Relaxed structures: amorphous Si73Al27 oxynitride with 62% N

A learned potential made each cell by melting and quenching, and DFT then relaxed it at 0 K.

A cell of the glass, with its volume free (Al11N37O23Si31), relaxed in r2SCAN+rVV10:
102
Lattice="10.7635 0 0 0 10.7635 0 0 0 10.7635" pbc="T T T"
N 9.127 10.739 0.007
N 3.052 4.685 0.234
O 9.443 6.981 0.222
Si 4.018 3.262 0.267
Al 7.736 6.452 0.412
N 4.795 6.986 0.561
Si 6.801 3.13 0.698
O 7.919 4.473 0.671
Si 4.707 8.705 0.681
O 0.829 1.008 0.798
O 1.072 6.412 0.857
O 3.292 2.013 1
N 5.357 3.872 1.116
Al 1.426 4.663 1.103
O 3.342 9.387 1.088
Si 9.456 4.103 1.243
Si 10.335 10.605 1.214
N 7.281 1.543 1.262
N 0.568 9.234 1.389
Al 4.353 5.496 1.49
Al 10.653 7.551 1.532
O 6.003 9.21 1.508
Si 1.941 1.692 1.904
N 7.373 6.894 2.131
Si 2.098 9.416 2.109
N 9.379 2.757 2.28
N 1.418 3.31 2.487
N 9.866 5.297 2.455
N 9.432 0.02 2.638
Si 8.388 1.405 2.581
Si 6.454 8.216 2.743
N 2.343 0.24 2.758
O 9.629 7.924 2.978
N 3.469 5.547 3.112
Si 8.723 6.438 3.09
O 2.392 8.182 3.154
O 5.045 7.729 3.417
Al 10.415 3.715 3.501
Al 2.796 3.884 3.727
Si 9.099 9.429 3.697
O 5.133 0.03 3.778
Si 3.539 7.137 3.812
N 7.366 9.245 3.789
Si 3.594 0.51 3.936
O 7.489 1.242 3.945
N 3.232 2.127 4.322
Si 6.635 10.689 4.423
N 8.369 6.136 4.629
N 9.816 3.552 5.19
O 1.988 4.266 5.214
N 9.786 9.582 5.166
N 2.95 10.576 5.395
N 3.4 7.497 5.509
Si 2.374 1.463 5.725
N 0.641 1.16 5.903
Si 0.312 10.208 5.863
Si 7.771 6.587 6
O 6.686 10.648 6.052
O 0.178 5.895 6.166
Si 2.881 9.025 6.164
O 4.38 4.869 6.274
Si 10.108 2.297 6.359
Si 2.971 4.119 6.471
Si 9.773 4.718 6.47
O 8.762 1.399 6.58
Al 4.577 6.584 6.658
N 6.375 6.893 6.836
N 1.238 9.066 6.753
N 3.003 2.462 6.955
Si 7.356 0.847 7.189
N 8.604 5.759 7.258
O 6.178 1.981 7.39
Si 1.086 6.003 7.451
O 3.829 9.024 7.485
N 10.293 3.519 7.612
N 2.273 4.953 7.813
Si 7.127 5.925 8.119
O 6.441 4.481 8.179
Si 0.751 8.673 8.402
O 9.974 9.212 8.524
Si 3.19 2.112 8.582
Si 6.033 3.015 8.612
O 4.357 6.427 8.596
N 7.802 0.241 8.741
N 0.633 6.959 8.702
N 10.698 1.034 8.888
Si 3.514 9.666 8.965
N 3.381 0.576 9.095
Si 9.478 10.66 9.078
Al 0.115 2.866 9.197
N 4.374 3.235 9.25
Al 3.427 5.024 9.21
N 1.849 9.407 9.429
O 1.865 2.563 9.471
N 6.903 6.71 9.593
Al 1.527 0.511 9.688
Si 5.289 7.267 9.703
N 4.867 8.943 9.756
N 6.977 2.485 9.884
Al 10.753 6.099 10.183
Si 7.685 0.945 10.397
N 10.616 4.214 10.671

A cell of the glass, with its volume free (Al12N38O23Si31), relaxed in r2SCAN+rVV10:
104
Lattice="10.6841 0 0 0 10.6841 0 0 0 10.6841" pbc="T T T"
Si 5.493 9.513 0.125
N 6.908 8.525 0.171
Si 1.341 7.7 0.254
O 9.468 4.24 0.388
N 1.378 2.955 0.54
O 5.227 6.435 0.479
Al 4.617 1.643 0.692
O 7.881 2.15 0.751
Al 9.404 6.018 0.757
O 1.804 9.188 0.794
Si 3.668 6.124 0.982
O 2.864 0.953 1.284
N 0.205 6.982 1.316
O 3.55 4.558 1.376
N 4.453 9.562 1.442
Al 6.619 7.249 1.536
Si 2.834 10.02 1.707
Si 1.616 2.022 1.873
N 7.965 6.088 1.881
Al 7.944 1.143 2.115
O 9.003 10.508 2.217
N 3.381 7.079 2.325
O 0.606 0.941 2.444
N 4.908 2.42 2.423
Si 3.708 3.66 2.736
Si 4.276 8.526 2.833
N 5.934 8.194 3.045
O 2.3 2.877 3.062
Al 0.078 7.396 3.124
Si 10.242 10.622 3.238
N 2.977 9.556 3.392
Si 8.181 5.784 3.544
N 0.302 9.168 3.613
N 7.214 1.346 3.743
Si 3.08 6.35 3.824
Si 5.629 1.916 3.916
N 3.885 4.818 3.987
O 9.376 6.803 4.031
O 8.628 4.356 4.244
O 1.447 6.483 4.158
N 6.589 5.892 4.284
Si 5.812 7.415 4.517
Si 1.698 9.413 4.561
N 9.826 0.896 4.674
N 4.073 7.331 4.834
Si 5.399 4.808 4.902
N 5.697 3.188 5.05
O 4.74 1.04 5.102
Si 8.205 1.246 5.169
O 1.614 0.187 5.311
Si 9.066 4.28 5.85
Si 0.314 0.918 5.926
O 1.549 8.411 5.882
Al 0.756 6.345 6.009
N 6.517 7.919 6.001
N 10.676 4.658 6.089
Si 4.724 2.32 6.182
N 7.787 10.574 6.17
N 8.333 2.672 6.292
N 5.251 5.428 6.476
Al 3.746 6.465 6.487
Al 1.556 3.809 6.821
Si 6.624 6.359 6.789
Si 6.747 9.371 6.806
N 0.694 2.161 6.924
N 8.088 5.431 6.917
N 3.432 3.042 6.974
N 2.206 5.704 7.01
O 10.534 7.449 7.311
Al 0.957 8.99 7.554
N 5.377 10.124 7.642
N 10.385 10.595 7.555
Si 8.642 10.501 7.712
N 5.71 2.329 7.793
Si 7.517 2.602 7.799
O 4.165 7.565 7.766
O 2.543 9.589 8.052
N 7.893 9.025 8.152
Si 4.048 9.146 8.182
Si 0.275 1.447 8.4
Si 4.294 3.379 8.444
N 7.731 1.044 8.55
Si 7.891 5.431 8.632
N 6.543 6.632 8.602
Si 6.009 0.736 8.68
O 1.814 3.649 8.859
O 4.156 4.99 8.936
Al 2.235 5.492 8.885
Si 10.38 6.895 8.855
N 7.701 3.8 9.088
O 1.617 1.069 9.27
N 9.982 2.39 9.403
N 0.429 5.548 9.354
Al 4.759 6.715 9.36
Si 7.534 7.928 9.391
O 0.544 8.207 9.487
N 8.803 6.69 9.611
O 4.575 8.681 9.695
Si 2.29 2.405 9.904
N 3.952 2.536 9.908
Al 0.282 3.901 10.07
N 5.603 0.452 10.319
Si 8.675 2.971 10.3
N 2.719 6.68 10.343

A cell of the glass, with its volume free (Al11N37O23Si31), relaxed in r2SCAN+rVV10:
102
Lattice="10.5267 0 0 0 10.5267 0 0 0 10.5267" pbc="T T T"
Si 5.279 0.451 0.048
N 3.938 1.783 0.102
N 7.662 5.71 0.281
N 9.875 3.904 0.435
Si 4.043 8.235 0.388
Al 8.032 1.458 0.621
N 4.17 9.883 0.66
Si 0.259 5.356 0.811
N 2 5.608 0.814
Si 2.621 0.471 0.935
O 6.65 0.451 0.869
N 4.649 4.62 0.869
Si 8.287 7.152 0.915
N 0.293 9.354 1.004
N 1.129 1.706 1.242
Si 4.255 3.022 1.325
N 9.861 6.768 1.67
O 4.066 7.344 1.78
Si 3.294 5.092 1.912
Al 0.303 0.326 2.244
O 8.903 1.259 2.186
O 7.472 7.76 2.197
O 5.296 2.206 2.28
N 2.961 3.443 2.347
Si 0.013 8.297 2.274
N 2.188 10.406 2.468
Al 1.241 2.997 2.586
O 0.392 4.6 2.716
N 9.98 9.473 3.32
Al 10.053 5.947 3.358
Si 4.399 7.114 3.389
N 3.768 5.565 3.544
Si 8.147 1.571 3.609
O 7.913 3.155 3.645
O 0.8 7.296 3.626
Si 5.154 1.541 3.749
O 6.714 0.806 3.838
Si 7.384 7.471 3.803
Si 3.002 9.929 3.791
O 3.222 8.177 3.907
O 0.658 2.132 4.018
N 4.507 10.515 4.013
N 8.421 6.154 4.15
N 5.753 7.767 4.175
Al 7.889 4.518 4.669
O 7.795 8.931 4.717
Al 6.014 9.68 4.666
Si 1.843 7.89 4.805
Si 9.296 9.707 4.805
N 9.036 0.89 4.913
Al 3.763 4.2 4.916
N 4.718 2.589 4.974
N 1.858 9.611 5.021
Si 10.286 1.972 5.341
O 9.608 3.409 5.868
O 2.195 6.762 5.87
N 2.178 3.936 6.188
O 4.623 5.115 6.166
N 10.185 9.11 6.169
O 5.875 0.148 6.327
N 7.258 4.423 6.301
Si 1.117 10.072 6.441
Al 4.817 1.729 6.589
N 0.59 1.255 6.701
Si 1.877 5.476 6.881
O 0.273 5.707 7.029
Si 8.497 3.625 7.129
Si 5.808 4.657 7.11
Si 1.886 2.586 7.239
N 3.286 1.615 7.542
O 2.12 9.404 7.532
Si 9.373 8.684 7.632
N 8.058 2.091 7.668
O 5.806 8.535 7.66
Si 6.504 10.048 7.735
O 5.598 3.056 7.79
O 8.871 7.165 7.832
N 8.159 9.839 7.769
Al 9.221 0.798 8.153
O 2.56 5.78 8.35
Si 9.847 5.927 8.32
N 8.907 4.534 8.5
N 5.883 5.65 8.474
Si 5.664 7.264 8.601
Si 6.74 2.225 8.742
N 10.515 9.16 8.836
N 5.924 0.663 8.913
N 1.477 2.734 8.928
Si 1.726 9.254 9.118
Si 2.806 1.625 9.186
N 0.24 6.204 9.713
N 2.121 0.195 9.812
Si 1.945 6.38 9.77
N 2.585 7.981 9.93
N 9.409 0.814 10.021
N 7.282 2.941 10.204
Si 8.408 4.277 10.165
N 5.373 7.471 10.192
Al 0.262 2.369 10.315
Si 9.721 9.586 10.305
Al 5.829 5.603 10.442
O 8.478 8.49 10.486

A cell of the glass, with its volume free (Al12N38O23Si31), relaxed in r2SCAN+rVV10:
104
Lattice="10.5923 0 0 0 10.5923 0 0 0 10.5923" pbc="T T T"
N 4.383 9.849 0.128
Si 5.996 9.462 0.238
Al 10.432 7.478 0.338
O 8.819 8.358 0.301
N 1.37 8.796 0.286
Si 7.058 1.63 0.411
O 6.333 4.43 0.402
Si 0.823 10.397 0.65
N 4.002 2.545 0.719
Si 0.458 4.561 0.675
N 7.261 10.546 0.743
N 3.115 7.074 0.969
Al 3.812 0.641 1.143
Al 2.121 2.609 1.084
N 2.029 0.811 1.208
N 2.078 4.44 1.198
Si 5.302 3.598 1.342
O 6.209 8.191 1.326
Si 8.555 9.647 1.457
Si 3.138 5.59 1.74
Si 1.88 7.994 1.781
N 10.09 10.33 1.843
N 6.348 2.355 1.893
N 0.332 7.316 2.098
N 10.317 4.529 2.342
N 4.573 4.837 2.293
O 4.505 0.481 2.767
Si 6.64 8.125 2.937
O 2.521 8.94 2.879
O 7.926 9.149 2.876
O 0.34 1.962 3.012
O 8.494 2.552 3.138
Si 0.291 5.988 3.072
O 2.15 6.057 3.312
Si 10.409 0.44 3.424
Si 9.94 3.198 3.408
Si 6.947 2.538 3.491
O 7.488 6.842 3.582
Al 3.887 9.561 3.685
Si 4.917 4.492 3.931
N 5.293 8.39 3.949
O 6.466 4.029 4.001
Si 4.498 1.418 4.185
N 3.883 3.064 4.232
O 9.128 0.375 4.408
O 0.957 10.467 4.472
N 10.131 6.119 4.591
N 6.158 1.493 4.677
Si 8.519 6.75 4.846
N 4.43 5.816 4.865
Si 2.738 6.172 4.91
N 3.563 0.261 4.987
N 10.005 3.415 5.073
Si 4.805 7.476 5.335
Si 2.007 0.515 5.515
Si 2.777 3.419 5.518
N 1.792 4.859 5.507
O 8.953 8.166 5.565
O 1.804 2.148 5.686
Si 0.045 4.855 5.663
N 3.024 7.723 5.651
Al 8.815 9.936 5.752
O 7.784 5.842 5.97
Si 6.522 1.096 6.347
O 7.156 10.125 6.37
Al 9.412 2.839 6.705
O 5.593 7.898 6.666
O 3.803 3.695 6.753
N 7.748 2.076 7.012
N 1.958 0.054 7.204
N 9.863 4.766 7.246
N 9.906 9.904 7.196
N 5.085 0.438 7.332
Al 9.962 8.086 7.257
Si 2.603 7.584 7.374
Si 8.309 5.594 7.529
Al 5.954 9.358 7.528
N 0.962 7.237 7.61
O 3.543 6.275 7.734
Si 3.48 0.593 7.811
Si 0.378 0.247 8.02
N 0.043 2.048 8.045
Si 3.439 4.71 8.006
N 8.717 7.111 8.211
N 1.837 4.394 8.432
N 7.315 4.575 8.448
Al 0.461 5.664 8.487
O 3.285 8.648 8.463
Al 7.356 2.739 8.677
N 3.046 1.902 8.828
Si 1.486 2.839 8.822
N 4.587 4.296 9.168
O 6.567 9.099 9.239
Si 6.104 5.094 9.521
Al 7.65 7.663 9.534
Si 4.449 2.635 9.648
N 5.987 1.942 9.661
O 6.221 6.672 9.693
N 0.111 0.28 9.755
Si 9.991 1.85 9.796
N 8.447 2.238 10.173
N 10.529 5.792 10.25
Al 3.202 8.481 10.243
N 0.612 2.939 10.431

A cell of the glass, with its volume free (Al11N37O23Si31), relaxed in r2SCAN+rVV10:
102
Lattice="10.4759 0 0 0 10.4759 0 0 0 10.4759" pbc="T T T"
N 7.295 0.521 0.078
Si 6.431 2.028 0.119
N 3.622 7.454 0.077
O 0.807 7.531 0.295
Si 9.929 2.313 0.382
Al 7.58 7.662 0.424
N 9.145 3.851 0.597
Al 4.821 8.595 0.737
Si 0.09 8.992 0.748
Si 2.218 3.356 0.894
N 8.879 8.876 0.972
Al 4.357 1.271 1.247
N 2.514 5.036 1.247
N 3.705 10.075 1.161
Si 8.319 -0.001 1.392
N 9.677 0.967 1.404
N 0.721 2.974 1.525
O 6.006 1.902 1.776
Al 1.179 6.521 1.832
N 6.31 7.928 1.762
O 3.291 2.578 1.905
Si 9.874 4.069 2.175
N 0.937 9.117 2.316
Si 2.527 9.917 2.364
N 10.26 5.649 2.659
Si 3.374 5.35 2.76
O 1.911 0.94 2.912
Al 0.098 1.587 2.9
N 5.042 5.499 2.895
O 7.692 5.946 2.939
Si 6.219 6.692 2.959
N 7.631 0.024 3.07
N 2.522 6.706 3.096
N 9.415 2.989 3.41
Al 7.508 8.663 3.387
Al 6.286 1.687 3.566
Si 2.905 2.243 3.66
N 3.409 9.299 3.672
O 6.514 3.431 3.801
Si 9.086 6.231 3.838
N 9.21 7.993 3.846
O 3.491 3.951 3.852
N 4.369 1.435 4.013
Si 0.151 8.933 3.963
Si 5.268 4.355 4.136
Si 2.818 7.833 4.289
N 6.336 7.646 4.354
N 10.186 0.315 4.456
Si 8.423 0.319 4.65
O 1.637 2.304 4.834
Si 3.965 10.454 4.797
Al 8.573 3.408 4.956
N 1.321 8.177 4.971
N 7.316 1.547 5.25
N 8.897 5.278 5.336
O 3.904 7.474 5.415
O 5.439 4.87 5.609
Si 5.371 8.161 5.594
N 5.297 9.908 5.627
Si 0.508 1.403 5.741
O 2.72 0.126 5.841
N 7.893 9.673 5.858
O 9.759 2.481 6.165
Si 6.616 0.279 6.302
O 2.841 5.362 6.494
O 10.149 8.76 6.533
Si 1.002 7.871 6.638
Al 4.415 4.918 6.963
Si 9.196 5.828 6.995
N 0.418 6.343 7.141
O 5.631 7.819 7.136
Si 8.687 8.784 7.083
N 0.726 0.607 7.276
Si 2.275 10.323 7.386
N 8.166 7.19 7.474
Si 1.678 5.231 7.613
O 1.168 3.716 7.665
N 2.077 8.65 7.779
O 6.443 0.407 7.921
Al 10.049 3.136 7.878
N 4.478 3.472 8.079
N 8.933 4.572 8.178
Si 6.612 7.182 8.235
O 3.219 0.81 8.279
O 5.831 5.647 8.265
N 8.789 9.829 8.452
Si 10.21 0.306 8.719
Si 3.732 2.2 8.947
N 2.326 5.839 9.06
Si 7.224 10.038 9.127
N 9.91 1.894 9.239
Si 5.526 4.23 9.19
Al 2.172 7.687 9.381
N 6.552 8.45 9.498
N 6.916 3.473 9.791
Si 8.281 4.573 9.791
O 2.477 2.794 9.896
O 0.569 9.929 9.923
N 4.873 1.773 10.078
O 7.804 6.094 10.167
Si 3.404 5.808 10.338
O 4.724 4.866 10.447

A cell of the glass, with its volume free (Al12N38O23Si31), relaxed in r2SCAN+rVV10:
104
Lattice="10.5843 0 0 0 10.5843 0 0 0 10.5843" pbc="T T T"
Al 8.321 4.846 0.261
N 2.802 1.806 0.42
Si 1.413 2.813 0.414
O 1.258 7.38 0.375
Si 10.307 0.395 0.528
Al 3.459 5.143 0.758
O 0.125 1.969 0.936
N 4.83 3.867 0.944
N 9.931 5.668 1.059
N 3.805 6.905 1.193
N 1.81 4.208 1.33
Si 3.977 2.419 1.428
O 5.301 1.428 1.64
N 7.959 8.146 1.615
Al 6.619 3.293 1.845
N 10.401 9.886 1.825
O 7.761 4.635 1.939
Si 0.639 5.145 2.089
Al 1.025 8.356 2.159
Si 9.144 9.037 2.532
Al 8.838 6.064 2.596
Si 3.979 7.745 2.623
O 1.565 6.364 2.749
O 5.434 8.436 2.703
N 2.708 8.894 2.782
N 3.607 2.425 3.113
Si 6.962 8.133 3.052
N 10.097 7.728 3.188
Si 5.126 1.463 3.333
O 10.182 4.845 3.304
N 6.599 2.309 3.55
N 7.909 9.532 3.649
N 7.451 6.651 3.656
O 3.809 6.728 3.921
N 4.56 0.102 4.142
O 1.592 0.304 4.108
Si 2.92 9.983 4.059
O 0.692 2.697 4.156
Si 2.383 2.948 4.166
Si 2.307 6.201 4.25
N 2.273 4.586 4.656
Al 0.242 1.123 4.805
Si 10.257 7.569 4.896
Si 7.532 2.533 4.987
N 8.26 4.041 4.979
Al 10.098 4.342 5.018
Si 7.675 5.694 5.004
Si 8.292 10.088 5.222
N 1.407 7.258 5.327
N 8.936 1.229 5.386
O 5.504 8.329 5.397
N 9.373 6.189 5.501
N 9.752 9.095 5.621
Si 5.133 9.921 5.602
O 2.723 2.317 5.725
N 6.136 5.675 5.785
N 3.158 9.515 5.768
N 6.812 10.373 6.036
N 6.542 2.566 6.412
Al 2.053 3.967 6.369
Si 5.394 7.079 6.4
Si 2.414 8.096 6.516
Al 2.872 0.705 6.609
O 0.615 1.071 6.559
O 4.741 0.519 6.84
N 0.285 4.205 6.787
Al 6.427 4.289 6.928
N 3.746 6.999 7.035
Si 6.309 1.056 7.112
Si 9.702 1.203 7.207
Si 10.149 8.899 7.322
O 3.268 4.33 7.44
Al 9.587 5.823 7.367
O 7.886 5.17 7.748
N 1.292 8.799 7.7
O 6.305 7.424 7.763
O 9.507 7.515 7.763
N 9.306 10.259 7.931
Si 3.805 5.629 8.171
N 2.637 0.594 8.386
N 9.415 2.491 8.357
Si 0.134 3.717 8.449
N 5.486 5.006 8.504
N 7.052 0.992 8.636
Si 6.81 6.139 8.617
O 4.458 2.49 9.019
Si 1.905 9.809 9.002
N 10.252 5.272 9.118
Si 8.077 10.296 9.152
Si 2.949 1.966 9.28
N 1.484 3.026 9.275
Si 8.156 2.039 9.525
N 3.036 5.919 9.616
O 7.332 8.969 9.62
Al 5.538 3.614 9.786
O 3.015 8.853 9.777
O 0.754 10.32 10.025
N 7.406 6.316 10.157
O 9.598 7.875 10.207
Si 10.499 6.525 10.274
N 8.751 0.658 10.436
N 7.349 3.281 10.361
Si 2.9 7.385 10.437
Si 7.997 7.834 10.563
